Relaxed structures: R-3 MgPdF6(0001) on P63/mmc WSe2(0001)

4 cells of MgPdF6(0001) on 9 of WSe2(0001), with [2-1-10] along [11-20]; the film is strained by +1.8% and +1.8% in the plane and −2.2% along its normal. The learned potential PET-MAD placed the film on the substrate, for up to three pairs of terminations. DFT then relaxed up to 6 Å on each side of the interface, with the rest of the substrate held and the rest of the film rigid, and the same atoms of each slab alone.

The interface (96 F, 16 Mg, 16 Pd, 72 Se and 36 W atoms), relaxed in r2SCAN+rVV10:
236
Lattice="9.8979 0 0 -4.949 8.5719 0 0 0 56" pbc="T T F"
Se 1.656 0.946 7.224
Se 4.955 0.946 7.224
Se 8.255 0.946 7.224
Se 0.006 3.803 7.224
Se 3.306 3.803 7.224
Se 6.605 3.803 7.224
Se -1.643 6.66 7.224
Se 1.656 6.66 7.224
Se 4.955 6.66 7.224
W 0.004 1.898 8.887
W 3.303 1.898 8.887
W 6.602 1.898 8.887
W -1.646 4.755 8.887
W 1.653 4.755 8.887
W 4.953 4.755 8.887
W -3.296 7.613 8.887
W 0.004 7.613 8.887
W 3.303 7.613 8.887
Se 1.654 0.945 10.548
Se 4.953 0.945 10.548
Se 8.252 0.945 10.548
Se 0.004 3.802 10.548
Se 3.303 3.802 10.548
Se 6.603 3.802 10.548
Se -1.646 6.66 10.548
Se 1.653 6.66 10.548
Se 4.953 6.66 10.548
Se 0 1.905 13.864
Se 3.299 1.905 13.864
Se 6.599 1.905 13.864
Se -1.65 4.762 13.864
Se 1.65 4.762 13.864
Se 4.949 4.762 13.864
Se -3.299 7.619 13.864
Se 0 7.619 13.864
Se 3.299 7.619 13.864
W 1.65 0.952 15.53
W 4.949 0.952 15.53
W 8.248 0.952 15.53
W 0 3.81 15.53
W 3.299 3.81 15.53
W 6.599 3.81 15.53
W -1.65 6.667 15.53
W 1.65 6.667 15.53
W 4.949 6.667 15.53
Se 0 1.905 17.196
Se 3.299 1.905 17.196
Se 6.599 1.905 17.196
Se -1.65 4.762 17.196
Se 1.65 4.762 17.196
Se 4.949 4.762 17.196
Se -3.299 7.619 17.196
Se 0 7.619 17.196
Se 3.299 7.619 17.196
Se 1.65 0.952 20.406
Se 4.949 0.952 20.406
Se 8.248 0.952 20.406
Se 0 3.81 20.406
Se 3.299 3.81 20.406
Se 6.599 3.81 20.406
Se -1.65 6.667 20.406
Se 1.65 6.667 20.406
Se 4.949 6.667 20.406
W 0 1.905 22.072
W 3.299 1.905 22.072
W 6.599 1.905 22.072
W -1.65 4.762 22.072
W 1.65 4.762 22.072
W 4.949 4.762 22.072
W -3.299 7.619 22.072
W 0 7.619 22.072
W 3.299 7.619 22.072
Se 1.65 0.952 23.738
Se 4.949 0.952 23.738
Se 8.248 0.952 23.738
Se 0 3.81 23.738
Se 3.299 3.81 23.738
Se 6.599 3.81 23.738
Se -1.65 6.667 23.738
Se 1.65 6.667 23.738
Se 4.949 6.667 23.738
Se -0.075 1.868 27.007
Se 3.231 1.864 27.002
Se 6.523 1.871 27.011
Se -1.724 4.721 27.014
Se 1.572 4.727 27.012
Se 4.882 4.722 27.011
Se -3.371 7.576 27.007
Se -0.071 7.581 27.012
Se 3.227 7.578 27.013
W 1.582 0.911 28.662
W 4.879 0.913 28.673
W 8.17 0.915 28.667
W -0.076 3.77 28.675
W 3.227 3.768 28.662
W 6.528 3.77 28.682
W -1.722 6.626 28.672
W 1.576 6.63 28.677
W 4.881 6.624 28.674
Se -0.075 1.855 30.323
Se 3.225 1.868 30.329
Se 6.524 1.865 30.35
Se 1.582 4.717 30.335
Se 4.867 4.715 30.34
Se -3.364 7.582 30.336
Se -0.081 7.582 30.341
Se 3.231 7.587 30.334
Se -1.724 4.727 30.352
F 7.934 0.785 33.102
F 5.259 2.222 33.082
F 2.862 3.48 33.136
F 7.788 3.554 33.085
F 5.603 5.19 33.064
F 3.041 0.818 33.159
F 0.273 2.377 33.185
F 0.444 5.127 33.191
F -2.073 6.563 33.164
F 2.714 6.634 33.178
F 5.382 7.807 33.168
F 0.37 7.904 33.213
Pd 3.788 2.169 34.213
Pd 8.542 2.297 34.233
Mg 1.25 3.675 34.22
Pd -3.592 6.478 34.222
Mg 3.74 7.946 34.192
Pd 1.125 6.598 34.288
F -0.439 0.836 35.335
F 2.077 2.209 35.316
F 4.438 3.639 35.344
F -2.802 5.144 35.346
F 2.045 5.119 35.344
F 4.564 6.475 35.281
F 4.595 0.876 35.374
F 6.99 2.22 35.374
F -0.398 3.735 35.368
F -2.976 7.908 35.418
F 2.098 8.018 35.369
F -0.401 6.539 35.459
Mg 1.269 0.78 36.514
Mg 6.173 0.86 36.534
Mg -1.251 5.132 36.541
Mg 3.76 5.055 36.506
F 2.89 0.725 37.638
F 7.833 0.718 37.626
F 0.532 2.28 37.602
F -2.131 3.729 37.631
F 2.807 3.728 37.617
F 0.412 5.003 37.629
F 5.373 5.01 37.627
F 3.018 6.562 37.594
F -4.62 8.012 37.619
F 0.348 8.031 37.639
F 5.437 2.297 37.651
F -1.984 6.571 37.662
Pd 1.246 3.674 38.734
Pd 6.195 3.674 38.734
Pd -1.228 7.96 38.734
Pd 3.721 7.96 38.734
F 4.466 0.778 39.828
F 9.415 0.778 39.828
F 2.075 2.335 39.831
F 7.024 2.335 39.831
F -0.328 3.625 39.829
F 4.621 3.625 39.829
F 1.991 5.064 39.828
F 6.94 5.064 39.828
F -0.4 6.62 39.831
F 4.549 6.62 39.831
F -2.803 7.91 39.829
F 2.146 7.91 39.829
Mg -1.229 2.245 40.938
Mg 3.72 2.245 40.938
Mg -3.703 6.531 40.938
Mg 1.246 6.531 40.938
F 2.822 0.868 42.047
F 7.771 0.868 42.047
F 0.416 2.156 42.046
F 5.365 2.156 42.046
F -1.971 3.714 42.044
F 2.978 3.714 42.044
F 0.347 5.154 42.047
F 5.296 5.154 42.047
F -2.059 6.442 42.046
F 2.89 6.442 42.046
F -4.445 8.001 42.044
F 0.504 8.001 42.044
Pd 1.247 0.817 43.142
Pd 6.195 0.817 43.142
Pd -1.228 5.103 43.142
Pd 3.721 5.103 43.142
F -0.328 0.767 44.236
F 4.621 0.767 44.236
F 1.991 2.206 44.235
F 6.94 2.206 44.235
F -0.4 3.763 44.239
F 4.549 3.763 44.239
F -2.803 5.053 44.236
F 2.146 5.053 44.236
F -0.483 6.492 44.235
F 4.466 6.492 44.235
F -2.874 8.049 44.239
F 2.075 8.049 44.239
Mg 1.219 3.702 45.34
Mg 6.214 3.655 45.305
Mg -1.209 7.94 45.305
Mg 3.694 7.988 45.34
F 5.327 2.281 46.439
F -2.096 6.567 46.439
F 7.971 0.857 46.469
F 7.791 3.63 46.458
F 0.548 5.143 46.469
F 0.367 7.916 46.458
F 2.906 0.794 46.566
F 0.46 2.278 46.588
F 2.93 3.666 46.581
F 5.38 5.08 46.566
F 2.935 6.564 46.588
F -4.494 7.952 46.581
Pd 3.836 2.175 47.631
Pd -1.318 2.33 47.631
Pd -3.588 6.461 47.631
Pd 1.157 6.616 47.631
Mg 1.2 0.834 47.758
Mg 3.675 5.12 47.758
F 7.049 2.268 48.643
F -0.375 6.554 48.643
F 4.62 0.879 48.673
F -0.432 1.024 48.733
F 2.283 2.096 48.746
F 4.496 3.598 48.69
F -0.587 3.662 48.696
F -2.804 5.165 48.673
F 2.042 5.309 48.733
F 4.757 6.381 48.746
F -2.928 7.884 48.69
F 1.888 7.948 48.696

The strained slab of R-3 MgPdF6(0001) alone (96 F, 16 Mg and 16 Pd atoms), relaxed in r2SCAN+rVV10:
128
Lattice="9.8979 0 0 -4.949 8.5719 0 0 0 28.8" pbc="T T F"
F 0.175 2.395 6.584
F 2.948 3.464 6.612
F 2.65 6.681 6.584
F -4.475 7.75 6.612
F 3.094 0.824 6.651
F 7.858 0.897 6.675
F 5.363 2.189 6.738
F 7.74 3.614 6.71
F 5.569 5.109 6.651
F 0.434 5.183 6.675
F -2.061 6.474 6.737
F 0.317 7.899 6.71
Mg 1.289 3.648 7.549
Mg 3.764 7.934 7.549
Pd 3.812 2.153 7.724
Pd 8.543 2.311 7.725
Pd -3.612 6.439 7.724
Pd 1.12 6.597 7.725
F 2.022 2.21 8.739
F 4.497 6.496 8.739
F -0.438 0.815 8.751
F -0.422 3.689 8.779
F 2.037 5.101 8.751
F 2.053 7.975 8.779
F 4.571 0.848 8.912
F 7.07 2.212 8.94
F 4.44 3.611 8.899
F -2.853 5.133 8.912
F -0.353 6.498 8.94
F -2.983 7.897 8.899
Mg 1.275 0.776 9.953
Mg 6.158 0.834 10.009
Mg -1.266 5.12 10.009
Mg 3.749 5.062 9.953
F 2.874 0.717 11.121
F 7.829 0.691 11.086
F 0.529 2.276 11.074
F 5.439 2.276 11.133
F -2.128 3.723 11.124
F 2.789 3.732 11.087
F 0.405 4.977 11.086
F 5.349 5.003 11.121
F -1.984 6.562 11.133
F 3.003 6.562 11.074
F 0.346 8.008 11.124
F 5.263 8.018 11.087
Pd 1.238 3.665 12.205
Pd 6.187 3.665 12.205
Pd -1.236 7.95 12.205
Pd 3.713 7.95 12.205
F 4.457 0.768 13.299
F 9.406 0.768 13.299
F 2.067 2.325 13.302
F 7.016 2.325 13.302
F -0.337 3.615 13.3
F 4.612 3.615 13.3
F 1.983 5.054 13.299
F 6.932 5.054 13.299
F -0.408 6.611 13.302
F 4.541 6.611 13.302
F -2.811 7.901 13.3
F 2.138 7.901 13.3
Mg -1.237 2.235 14.409
Mg 3.712 2.235 14.409
Mg -3.712 6.521 14.409
Mg 1.237 6.521 14.409
F 2.813 0.858 15.517
F 7.762 0.858 15.517
F 0.408 2.147 15.517
F 5.357 2.147 15.517
F -1.979 3.705 15.514
F 2.97 3.705 15.514
F 0.339 5.144 15.517
F 5.288 5.144 15.517
F -2.067 6.432 15.517
F 2.882 6.432 15.517
F -4.454 7.991 15.514
F 0.495 7.991 15.514
Pd 1.238 0.807 16.612
Pd 6.187 0.807 16.612
Pd -1.236 5.093 16.612
Pd 3.713 5.093 16.612
F -0.337 0.758 17.707
F 4.612 0.758 17.707
F 1.983 2.197 17.706
F 6.932 2.197 17.706
F -0.408 3.754 17.709
F 4.541 3.754 17.709
F -2.811 5.044 17.707
F 2.138 5.044 17.707
F -0.492 6.483 17.706
F 4.457 6.483 17.706
F -2.882 8.04 17.709
F 2.067 8.04 17.709
Mg 6.206 3.645 18.776
Mg 1.211 3.692 18.811
Mg -1.218 7.931 18.776
Mg 3.685 7.978 18.811
F 7.963 0.848 19.94
F 5.319 2.271 19.909
F 7.782 3.62 19.928
F 0.54 5.134 19.94
F -2.104 6.557 19.909
F 0.359 7.907 19.928
F 2.897 0.784 20.037
F 5.372 5.07 20.037
F 0.452 2.269 20.059
F 2.921 3.656 20.052
F 2.927 6.555 20.059
F -4.502 7.942 20.052
Pd 3.827 2.165 21.102
Pd -1.326 2.321 21.102
Pd -3.596 6.451 21.102
Pd 1.148 6.607 21.102
Mg 1.192 0.824 21.229
Mg 3.666 5.11 21.229
F 4.611 0.869 22.144
F 7.041 2.259 22.113
F -2.812 5.155 22.144
F -0.383 6.545 22.113
F -0.441 1.014 22.203
F 2.274 2.086 22.217
F 4.488 3.589 22.161
F -0.595 3.652 22.167
F 2.034 5.3 22.203
F 4.749 6.372 22.217
F -2.936 7.875 22.161
F 1.879 7.938 22.167
